Relaxed surfaces of FeSiGe (Cmce)

Miller indices refer to the conventional cell with roughly a = 10.1 Å, b = 8.0 Å, c = 8.0 Å. A slab's termination, or an adsorbate's site, needn't be the most stable one. Unless it was free, the lattice is the bulk crystal's, which may come from another functional.

A (110) slab (16 Fe, 16 Ge and 16 Si atoms), relaxed in r2SCAN:
48
Lattice="6.4172 0 0 0 7.9599 0 0 0 25.5188" pbc="T T F"
Ge 6.061 6.229 7.133
Ge 0.064 1.84 7.448
Si 2.808 7.553 7.4
Si 3.106 3.609 7.483
Fe 1.721 5.508 7.821
Fe 5.488 4.034 7.986
Fe 4.925 0.028 8.317
Fe 2.279 1.548 8.42
Ge 4.03 5.778 8.57
Si 0.801 7.719 8.78
Si 1.073 3.598 8.99
Ge 4.474 2.19 9.101
Ge 1.978 5.79 10.178
Si 5.329 4.32 10.301
Si 5.501 0.362 10.541
Ge 2.404 2.174 10.689
Fe 4.134 6.471 10.868
Fe 1.45 0 11.007
Fe 0.933 3.976 11.411
Fe 4.66 2.484 11.552
Ge 6.407 6.15 11.701
Si 3.272 4.324 11.867
Si 3.472 0.346 12.13
Ge 0.412 1.81 12.231
Ge 4.371 6.15 13.288
Si 1.311 7.614 13.388
Si 1.511 3.635 13.652
Ge 4.793 1.81 13.818
Fe 0.123 5.476 13.967
Fe 3.85 3.984 14.108
Fe 3.332 0 14.511
Fe 0.649 1.489 14.65
Ge 2.379 5.786 14.83
Si 5.699 7.597 14.978
Si 5.871 3.64 15.218
Ge 2.805 2.17 15.34
Ge 0.309 5.77 16.418
Si 3.709 4.361 16.528
Si 3.982 0.241 16.739
Ge 0.753 2.181 16.949
Fe 2.504 6.412 17.098
Fe 6.275 7.932 17.201
Fe 5.712 3.926 17.533
Fe 3.062 2.451 17.698
Si 1.677 4.351 18.035
Si 1.975 0.407 18.119
Ge 4.719 6.12 18.071
Ge 5.14 1.731 18.386

A (101) slab (32 Fe, 32 Ge and 32 Si atoms), relaxed in r2SCAN:
96
Lattice="7.8546 0 0 0 12.8991 0 0 0 25.6157" pbc="T T F"
Ge 3.533 0.621 7.183
Ge 4.322 7.071 7.183
Ge 7.53 0.928 7.322
Si 5.711 3.657 7.335
Ge 0.325 7.378 7.322
Si 2.143 10.107 7.335
Si 2.147 4.06 7.691
Si 5.708 10.51 7.691
Fe 6.314 5.841 7.819
Fe 1.54 12.291 7.819
Fe 7.84 3.195 7.983
Fe 0.015 9.644 7.983
Fe 3.917 2.63 8.327
Fe 3.938 9.08 8.327
Fe 5.467 0.009 8.511
Fe 2.388 6.459 8.511
Si 1.767 1.716 8.576
Si 6.087 8.165 8.576
Ge 4.217 5.043 8.731
Ge 3.637 11.493 8.731
Ge 0.374 5.309 8.995
Ge 7.48 11.758 8.995
Si 6.054 2.106 9.195
Si 1.801 8.556 9.195
Si 6.07 6.142 10.194
Si 1.785 12.592 10.194
Ge 0.339 3.074 10.311
Ge 7.515 9.524 10.311
Ge 4.25 3.275 10.582
Ge 3.605 9.724 10.582
Si 6.043 0.094 10.745
Si 1.811 6.544 10.745
Fe 2.375 1.846 10.857
Fe 5.479 8.296 10.857
Fe 3.945 5.631 11.042
Fe 3.909 12.081 11.042
Fe 0.012 5.123 11.448
Fe 7.843 11.573 11.448
Fe 6.306 2.449 11.627
Fe 1.549 8.899 11.627
Si 2.131 4.182 11.745
Si 5.724 10.632 11.745
Ge 0.326 1.031 11.888
Ge 7.529 7.48 11.888
Ge 4.247 1.247 12.172
Ge 3.608 7.696 12.172
Si 5.741 4.608 12.271
Si 2.113 11.057 12.271
Si 2.113 2.141 13.345
Si 5.741 8.59 13.345
Ge 3.608 5.502 13.444
Ge 4.247 11.951 13.444
Ge 7.529 5.718 13.728
Ge 0.326 12.167 13.728
Si 5.724 2.566 13.871
Si 2.131 9.016 13.871
Fe 1.549 4.3 13.989
Fe 6.306 10.749 13.989
Fe 7.843 1.625 14.168
Fe 0.012 8.075 14.168
Fe 3.909 1.117 14.574
Fe 3.945 7.567 14.574
Fe 5.479 4.903 14.759
Fe 2.375 11.352 14.759
Si 6.043 0.205 14.87
Si 1.811 6.654 14.87
Ge 3.605 3.474 15.033
Ge 4.25 9.924 15.033
Ge 7.515 3.674 15.305
Ge 0.339 10.124 15.305
Si 1.785 0.606 15.422
Si 6.07 7.056 15.422
Si 1.801 4.642 16.42
Si 6.054 11.092 16.42
Ge 7.48 1.44 16.621
Ge 0.374 7.889 16.621
Ge 3.637 1.705 16.884
Ge 4.217 8.155 16.884
Si 6.087 5.033 17.04
Si 1.767 11.482 17.04
Fe 5.467 0.29 17.105
Fe 2.388 6.739 17.105
Fe 3.938 4.118 17.289
Fe 3.917 10.568 17.289
Fe 0.015 3.554 17.633
Fe 7.84 10.004 17.633
Fe 1.54 0.907 17.797
Fe 6.314 7.357 17.797
Si 5.708 2.688 17.925
Si 2.147 9.138 17.925
Si 2.143 3.091 18.281
Ge 0.325 5.82 18.294
Si 5.711 9.541 18.281
Ge 7.53 12.27 18.294
Ge 4.322 6.127 18.433
Ge 3.533 12.577 18.433

A (001) slab (32 Fe, 32 Ge and 32 Si atoms), relaxed in r2SCAN with the first 44 atoms held:
96
Lattice="6.4172 0 0 -3.1966 12.4238 0 0 0 30.0597" pbc="T T F"
Ge 2.793 2.583 11.409
Ge 4.826 4.156 11.409
Ge -2.014 8.795 11.409
Ge 0.019 10.368 11.409
Fe 2.552 4.996 11.733
Fe -2.255 11.207 11.733
Si 4.092 0.888 12.872
Si -0.276 2.474 12.872
Si -0.715 7.1 12.872
Si 1.334 8.686 12.872
Fe 1.745 1.351 13.22
Fe -0.135 4.861 13.22
Fe 3.356 7.562 13.22
Fe 1.475 11.073 13.22
Si 1.886 3.738 13.567
Si 3.936 5.324 13.567
Si 3.497 9.95 13.567
Si -0.871 11.536 13.567
Fe 5.476 1.216 14.706
Fe 0.669 7.428 14.706
Ge 3.202 2.056 15.03
Ge 5.234 3.628 15.03
Ge -1.605 8.267 15.03
Ge 0.427 9.84 15.03
Ge 1.221 0.522 15.389
Ge 0.798 5.161 15.389
Ge 2.831 6.734 15.389
Ge 2.409 11.373 15.389
Fe 3.072 4.322 15.713
Fe -1.734 10.534 15.713
Si 4.29 0.632 16.852
Si -0.078 2.218 16.852
Si -0.517 6.844 16.852
Si 1.532 8.43 16.852
Fe 2.269 1.755 17.2
Fe -0.658 4.456 17.2
Fe 3.879 7.967 17.2
Fe 0.952 10.668 17.2
Si 1.688 3.994 17.547
Si 3.738 5.58 17.547
Si 3.299 10.206 17.547
Si -1.069 11.792 17.547
Fe 4.955 1.89 18.686
Fe 0.148 8.101 18.686
Ge 1.508 0.522 7.325
Ge 0.726 4.877 7.323
Ge 3.118 6.734 7.325
Ge 2.336 11.089 7.323
Ge 4.334 2.692 7.801
Fe 2.939 4.492 7.835
Ge -0.473 8.904 7.801
Fe -1.868 10.704 7.835
Si 4.22 0.494 8.968
Si 0.073 2.249 8.967
Si -0.587 6.706 8.968
Si 1.683 8.461 8.967
Fe 2.318 1.778 9.227
Fe -0.693 4.414 9.227
Fe 3.928 7.99 9.227
Fe 0.918 10.626 9.227
Si 1.693 4.032 9.575
Si 3.699 5.583 9.574
Si 3.304 10.244 9.575
Si -1.107 11.795 9.574
Fe 4.965 1.878 10.721
Fe 0.158 8.09 10.721
Ge 0.827 1.042 11.057
Ge 0.394 5.673 11.057
Ge 2.437 7.254 11.057
Ge 2.005 11.885 11.057
Ge 0.823 1.124 19.097
Ge 0.316 5.698 19.099
Ge 2.433 7.336 19.097
Ge 1.926 11.91 19.099
Ge 2.811 2.631 19.286
Ge 4.777 4.151 19.286
Ge -1.996 8.843 19.286
Ge -0.03 10.362 19.286
Fe 2.571 4.973 19.67
Fe -2.236 11.185 19.67
Fe 5.954 0.606 21.038
Fe 1.147 6.818 21.038
Si 3.799 1.234 21.157
Si -0.529 2.85 21.163
Si -1.008 7.446 21.157
Si 1.081 9.062 21.163
Fe 1.773 2.432 21.284
Fe -1.176 5.111 21.278
Fe 3.383 8.644 21.284
Fe 0.434 11.323 21.278
Si 1.68 0.133 21.612
Si 1.067 4.626 21.614
Si 3.29 6.345 21.612
Si 2.677 10.838 21.614
Ge 3.473 3.815 22.267
Ge -1.334 10.027 22.267

A (001) slab (32 Fe, 32 Ge and 32 Si atoms), relaxed in r2SCAN with the first 44 atoms held:
96
Lattice="6.4172 0 0 -3.1966 12.4238 0 0 0 30.0597" pbc="T T F"
Ge 2.793 2.583 11.409
Ge 4.826 4.156 11.409
Ge -2.014 8.795 11.409
Ge 0.019 10.368 11.409
Fe 2.552 4.996 11.733
Fe -2.255 11.207 11.733
Si 4.092 0.888 12.872
Si -0.276 2.474 12.872
Si -0.715 7.1 12.872
Si 1.334 8.686 12.872
Fe 1.745 1.351 13.22
Fe -0.135 4.861 13.22
Fe 3.356 7.562 13.22
Fe 1.475 11.073 13.22
Si 1.886 3.738 13.567
Si 3.936 5.324 13.567
Si 3.497 9.95 13.567
Si -0.871 11.536 13.567
Fe 5.476 1.216 14.706
Fe 0.669 7.428 14.706
Ge 3.202 2.056 15.03
Ge 5.234 3.628 15.03
Ge -1.605 8.267 15.03
Ge 0.427 9.84 15.03
Ge 1.221 0.522 15.389
Ge 0.798 5.161 15.389
Ge 2.831 6.734 15.389
Ge 2.409 11.373 15.389
Fe 3.072 4.322 15.713
Fe -1.734 10.534 15.713
Si 4.29 0.632 16.852
Si -0.078 2.218 16.852
Si -0.517 6.844 16.852
Si 1.532 8.43 16.852
Fe 2.269 1.755 17.2
Fe -0.658 4.456 17.2
Fe 3.879 7.967 17.2
Fe 0.952 10.668 17.2
Si 1.688 3.994 17.547
Si 3.738 5.58 17.547
Si 3.299 10.206 17.547
Si -1.069 11.792 17.547
Fe 4.955 1.89 18.686
Fe 0.148 8.101 18.686
Ge 1.359 0.593 7.353
Ge 0.693 5.044 7.353
Ge 2.969 6.805 7.353
Ge 2.304 11.256 7.353
Fe 2.915 4.524 7.836
Fe -1.892 10.736 7.836
Ge 4.295 2.741 7.86
Ge -0.512 8.953 7.86
Si 4.243 0.488 8.956
Si 0.073 2.227 8.956
Si -0.564 6.7 8.956
Si 1.683 8.439 8.956
Fe 2.345 1.78 9.233
Fe -0.703 4.388 9.233
Fe 3.956 7.992 9.233
Fe 0.908 10.6 9.233
Si 1.68 4.029 9.567
Si 3.706 5.596 9.567
Si 3.291 10.24 9.567
Si -1.101 11.808 9.567
Fe 4.967 1.874 10.721
Fe 0.16 8.086 10.721
Ge 0.83 1.042 11.058
Ge 0.393 5.67 11.058
Ge 2.44 7.254 11.058
Ge 2.004 11.882 11.058
Ge 0.822 1.123 19.096
Ge 0.317 5.697 19.096
Ge 2.433 7.335 19.096
Ge 1.927 11.909 19.096
Ge 2.811 2.629 19.285
Ge 4.777 4.151 19.285
Ge -1.996 8.841 19.285
Ge -0.03 10.362 19.285
Fe 2.571 4.97 19.672
Fe -2.236 11.182 19.672
Fe 5.946 0.606 21.033
Fe 1.139 6.818 21.033
Si 3.791 1.231 21.161
Si -0.535 2.85 21.159
Si -1.016 7.443 21.161
Si 1.075 9.061 21.159
Fe 1.767 2.429 21.28
Fe -1.186 5.11 21.281
Fe 3.377 8.641 21.28
Fe 0.424 11.321 21.281
Si 1.672 0.131 21.609
Si 1.062 4.624 21.609
Si 3.283 6.343 21.609
Si 2.672 10.836 21.609
Ge 3.465 3.814 22.264
Ge -1.342 10.026 22.264

A (311) slab (32 Fe, 32 Ge and 32 Si atoms), relaxed in r2SCAN:
96
Lattice="10.2245 0 0 3.1799 10.7211 0 0 0 25.083" pbc="T T F"
Ge 1.702 4.046 6.99
Ge 3.118 9.562 6.971
Si 0.602 1.149 7.269
Si 2.095 6.472 7.274
Fe 9.692 3.1 7.358
Fe 11.258 8.446 7.351
Ge 8.934 8.055 7.606
Ge 7.599 2.062 7.811
Si 7.926 4.642 7.887
Si 10.025 10.416 8.042
Ge 2.811 0.797 8.122
Fe 5.856 3.743 8.274
Ge 4.77 5.862 8.313
Fe 7.75 10.043 8.324
Si 3.552 3.595 8.512
Fe 3.492 7.829 8.614
Si 5.508 9.054 8.623
Ge 10.28 4.558 9.031
Si 10.802 7.034 9.122
Fe 2.223 5.407 9.323
Fe 8.555 6.318 9.327
Ge 11.98 9.416 9.312
Fe 3.761 10.559 9.261
Si 9.799 1.992 9.381
Ge 7.688 8.392 9.947
Fe 4.043 1.843 9.982
Si 6.649 5.102 9.997
Fe 7.983 0.751 10.057
Fe 5.638 7.187 10.148
Si 5.591 0.068 10.199
Ge 6.376 2.512 10.153
Ge 1.764 1.407 10.555
Si 3.954 8.773 10.715
Si 2.871 3.76 10.905
Ge 3.672 6.144 10.928
Fe 12.004 7.616 11.012
Fe 10.813 3.514 11.148
Ge 8.932 4.912 11.26
Si 9.662 7.4 11.321
Ge 10.762 9.717 11.539
Si 8.589 2.385 11.564
Si 3.715 0.369 11.936
Ge 6.174 8.635 11.998
Fe 6.855 3.952 12.105
Fe 8.443 9.319 12.104
Ge 4.83 2.681 12.203
Si 5.862 6.05 12.244
Fe 4.503 10.436 12.181
Si 12.876 9.154 12.839
Ge 10.728 1.802 12.88
Fe 4.011 4.768 12.902
Fe 8.704 0.531 12.978
Fe 10.295 5.886 12.979
Si 1.619 4.114 13.147
Ge 2.34 6.569 13.085
Si 6.969 2.098 13.519
Ge 7.977 5.487 13.544
Si 9.077 7.804 13.762
Ge 9.806 10.292 13.823
Fe 4.746 0.969 13.935
Fe 6.734 7.588 14.071
Si 2.463 0.723 14.178
Ge 4.842 9.061 14.155
Si 4.56 6.431 14.368
Ge 3.57 3.076 14.528
Ge 9.183 1.971 14.93
Si 9.967 4.415 14.884
Fe 2.876 8.017 14.935
Fe 7.575 3.733 15.026
Fe 1.292 2.64 15.101
Ge 11.05 6.812 15.136
Si 12.089 10.102 15.086
Si 5.759 2.491 15.702
Fe 4.753 4.645 15.822
Ge 6.758 5.788 15.771
Fe 10.184 8.887 15.756
Fe 6.291 9.797 15.76
Si 7.936 8.17 15.961
Ge 8.459 10.646 16.052
Si 3.006 6.15 16.46
Fe 5.022 7.376 16.469
Si 1.782 0.888 16.571
Fe 9.703 0.74 16.809
Fe 10.988 5.161 16.759
Ge 3.744 9.342 16.77
Ge 2.523 3.686 16.961
Si 8.714 4.788 17.041
Si 10.813 10.563 17.196
Ge 7.96 2.421 17.272
Ge 9.804 7.149 17.477
Fe 5.867 1.383 17.725
Fe 7.48 6.758 17.732
Si 4.732 3.335 17.814
Si 6.419 8.733 17.809
Ge 3.632 0.437 18.093
Ge 5.396 5.642 18.112
